Relaxed crystal structures

BaZnTi2N4 (R-3m), relaxed in r2SCAN:
{"group": "R-3m", "cell": {"a": 3.133, "c": 33.147}, "sites": [["Ba", "3a", 0, 0, 0], ["Zn", "3b", 0, 0, 0.5], ["Ti", "6c", 0, 0, 0.2395], ["N", "6c", 0, 0, 0.1269], ["N", "6c", 0, 0, 0.3942]]}

BaZnTi2N4 (P-62c), relaxed in r2SCAN:
{"group": "P-62c", "cell": {"a": 5.455, "c": 10.463}, "sites": [["Ba", "2d", "2/3", "1/3", 0.25], ["Zn", "2a", 0, 0, 0], ["Ti", "4f", "1/3", "2/3", 0.0698], ["N", "2c", "1/3", "2/3", 0.25], ["N", "6g", 0.3537, 0, 0]]}

BaZnTi2N4 (Ama2), relaxed in r2SCAN:
{"group": "Ama2", "cell": {"a": 10.441, "b": 9.396, "c": 5.453}, "sites": [["Ba", "4b", 0.25, 0.1639, 0.5], ["Zn", "4a", 0, 0, -0.0114], ["Ti", "8c", 0.0701, 0.3362, 0.0009], ["N", "4b", 0.25, 0.3496, 0.0344], ["N", "4a", 0, 0, 0.3415], ["N", "8c", 0.0192, 0.1762, 0.8075]]}

BaZnTi2N4 (P3121), relaxed in r2SCAN:
{"group": "P3_121", "cell": {"a": 5.57, "c": 12.892}, "sites": [["Ba", "3a", 0.3268, 0, "1/3"], ["Zn", "3b", 0.3252, 0, "5/6"], ["Ti", "6c", 1.0002, 0.4209, 0.917], ["N", "6c", 0.6291, 0.1354, 0.9559], ["N", "6c", 0.2792, 0.3551, 0.8462]]}

BaZnTi2N4 (Pmma), relaxed in r2SCAN:
{"group": "Pmma", "cell": {"a": 5.554, "b": 5.613, "c": 7.569}, "sites": [["Ba", "2f", 0.25, 0.5, 0.1666], ["Zn", "2a", 0, 0, 0], ["Ti", "2e", 0.25, 0, 0.427], ["Ti", "2f", 0.25, 0.5, 0.5896], ["N", "2e", 0.25, 0, 0.1625], ["N", "2f", 0.25, 0.5, 0.822], ["N", "4h", 0, 0.2459, 0.5]]}

BaZnTi2N4 (P6322), relaxed in r2SCAN:
{"group": "P6_322", "cell": {"a": 5.454, "c": 10.47}, "sites": [["Ba", "2d", "2/3", "1/3", 0.25], ["Zn", "2a", 0, 0, 0], ["Ti", "4f", "1/3", "2/3", 0.0698], ["N", "2c", "1/3", "2/3", 0.25], ["N", "6g", 0.3538, 0, 0]]}

BaZnTi2N4 (P213), relaxed in r2SCAN:
{"group": "P2_13", "cell": {"a": 7.771}, "sites": [["Ba", "4a", 0.7138, 0.7138, 0.7138], ["Zn", "4a", 0.4683, 0.4683, 0.4683], ["Ti", "4a", 0.9486, 0.9486, 0.9486], ["Ti", "4a", 0.2232, 0.2232, 0.2232], ["N", "4a", 0.0872, 0.0872, 0.0872], ["N", "12b", 0.5592, 0.5962, 0.2692]]}

BaZnTi2N4 (R3), relaxed in r2SCAN:
{"group": "R3", "cell": {"a": 5.453, "c": 15.584}, "sites": [["Ba", "3a", 0, 0, 0.817], ["Zn", "3a", 0, 0, 0.0146], ["Ti", "3a", 0, 0, 0.3656], ["Ti", "3a", 0, 0, 0.6092], ["N", "3a", 0, 0, 0.4872], ["N", "9b", 0.3527, 0.0112, -0.0058]]}

BaZnTi2N4 (P4/nmm), relaxed in r2SCAN:
{"group": "P4/nmm", "origin": 2, "cell": {"a": 3.905, "c": 14.666}, "sites": [["Zn", "2a", 0.75, 0.25, 0], ["N", "2c", 0.25, 0.25, 0.0494], ["Ti", "2c", 0.25, 0.25, 0.1777], ["N", "4f", 0.75, 0.25, 0.2225], ["Ti", "2c", 0.25, 0.25, 0.736], ["N", "2c", 0.25, 0.25, 0.6115], ["Ba", "2c", 0.25, 0.25, 0.4069]]}

ZnTiN2 (P4/nmm), relaxed in r2SCAN:
{"group": "P4/nmm", "origin": 2, "cell": {"a": 3.801, "c": 6.767}, "sites": [["Zn", "2a", 0.75, 0.25, 0], ["N", "2c", 0.25, 0.25, 0.1219], ["Ti", "2c", 0.25, 0.25, 0.4023], ["N", "2b", 0.75, 0.25, 0.5]]}

BaZnTi2N4 (P6122), relaxed in r2SCAN:
{"group": "P6_122", "cell": {"a": 5.442, "c": 31.354}, "sites": [["Ba", "6b", 0.3353, 0.6706, 0.25], ["Zn", "6a", 0.9945, 0, 0], ["Ti", "12c", 0.3424, 0.6725, 0.0234], ["N", "6b", 0.6915, 0.383, 0.25], ["N", "6a", 0.348, 0, 0], ["N", "12c", 0.9921, 0.3533, 0.0054]]}

BaZnTi2N4 (Ama2), relaxed in r2SCAN+rVV10:
{"group": "Ama2", "cell": {"a": 10.416, "b": 9.424, "c": 5.393}, "sites": [["Ba", "4b", 0.25, 0.1638, 0.5], ["Zn", "4a", 0, 0, 0.014], ["Ti", "8c", 0.0702, 0.3284, 0.0033], ["N", "4b", 0.25, 0.3123, 0.9675], ["N", "4a", 0, 0, 0.3734], ["N", "8c", 0.977, 0.1781, 0.8455]]}

BaZnTi2N4 (P4/nmm), relaxed in r2SCAN+rVV10:
{"group": "P4/nmm", "origin": 2, "cell": {"a": 3.904, "c": 14.512}, "sites": [["Zn", "2a", 0.75, 0.25, 0], ["N", "2c", 0.25, 0.25, 0.0485], ["Ti", "2c", 0.25, 0.25, 0.1776], ["N", "4f", 0.75, 0.25, 0.2225], ["Ti", "2c", 0.25, 0.25, 0.7361], ["N", "2c", 0.25, 0.25, 0.6103], ["Ba", "2c", 0.25, 0.25, 0.4073]]}

BaZnTi2N4 (P213), relaxed in r2SCAN+rVV10:
{"group": "P2_13", "cell": {"a": 7.747}, "sites": [["Ba", "4a", 0.7132, 0.7132, 0.7132], ["Zn", "4a", 0.4681, 0.4681, 0.4681], ["Ti", "4a", 0.9482, 0.9482, 0.9482], ["Ti", "4a", 0.2236, 0.2236, 0.2236], ["N", "4a", 0.0872, 0.0872, 0.0872], ["N", "12b", 0.5584, 0.5973, 0.2699]]}

SrZnTi2N4 (P213), relaxed in r2SCAN:
{"group": "P2_13", "cell": {"a": 7.69}, "sites": [["Sr", "4a", 0.7181, 0.7181, 0.7181], ["Zn", "4a", 0.4706, 0.4706, 0.4706], ["Ti", "4a", 0.9489, 0.9489, 0.9489], ["Ti", "4a", 0.2245, 0.2245, 0.2245], ["N", "4a", 0.0883, 0.0883, 0.0883], ["N", "12b", 0.5555, 0.5993, 0.2707]]}

BaZnTi2N4 (Pc), relaxed in r2SCAN:
{"group": "Pc", "cell": {"a": 13.133, "b": 6.215, "c": 5.452, "beta": 97.66}, "sites": [["Ba", "2a", 0, 0.1846, 0], ["Ba", "2a", 0.4617, 0.3162, 0.649], ["Zn", "2a", 0.5688, 0.1404, 0.1927], ["Zn", "2a", 0.8928, 0.3593, 0.4571], ["Ti", "2a", 0.1733, 0.352, 0.5879], ["Ti", "2a", 0.2886, 0.1481, 0.1251], ["Ti", "2a", 0.7174, 0.4035, 0.04], ["Ti", "2a", 0.7442, 0.0965, 0.6102], ["N", "2a", 0.037, 0.2911, 0.5125], ["N", "2a", 0.2017, 0.3692, 0.9484], ["N", "2a", 0.2603, 0.1308, 0.4673], ["N", "2a", 0.4248, 0.2097, 0.1354], ["N", "2a", 0.6412, 0.3917, 0.3608], ["N", "2a", 0.6461, 0.1124, 0.8889], ["N", "2a", 0.8156, 0.3879, 0.7618], ["N", "2a", 0.8203, 0.1078, 0.2906]]}

BaZnTi2N4 (Pc), relaxed in r2SCAN+rVV10:
{"group": "Pc", "cell": {"a": 13.101, "b": 6.189, "c": 5.431, "beta": 97.65}, "sites": [["Ba", "2a", 0, 0.1829, 0], ["Ba", "2a", 0.4626, 0.3179, 0.6493], ["Zn", "2a", 0.569, 0.14, 0.1927], ["Zn", "2a", 0.8935, 0.3598, 0.4572], ["Ti", "2a", 0.1736, 0.3518, 0.5888], ["Ti", "2a", 0.2892, 0.1483, 0.126], ["Ti", "2a", 0.7184, 0.4017, 0.0431], ["Ti", "2a", 0.7441, 0.0983, 0.6069], ["N", "2a", 0.0373, 0.289, 0.5121], ["N", "2a", 0.2012, 0.3682, 0.95], ["N", "2a", 0.2617, 0.1318, 0.4695], ["N", "2a", 0.4254, 0.2118, 0.1349], ["N", "2a", 0.6423, 0.3905, 0.3637], ["N", "2a", 0.646, 0.113, 0.8876], ["N", "2a", 0.8167, 0.3872, 0.763], ["N", "2a", 0.8201, 0.109, 0.2876]]}
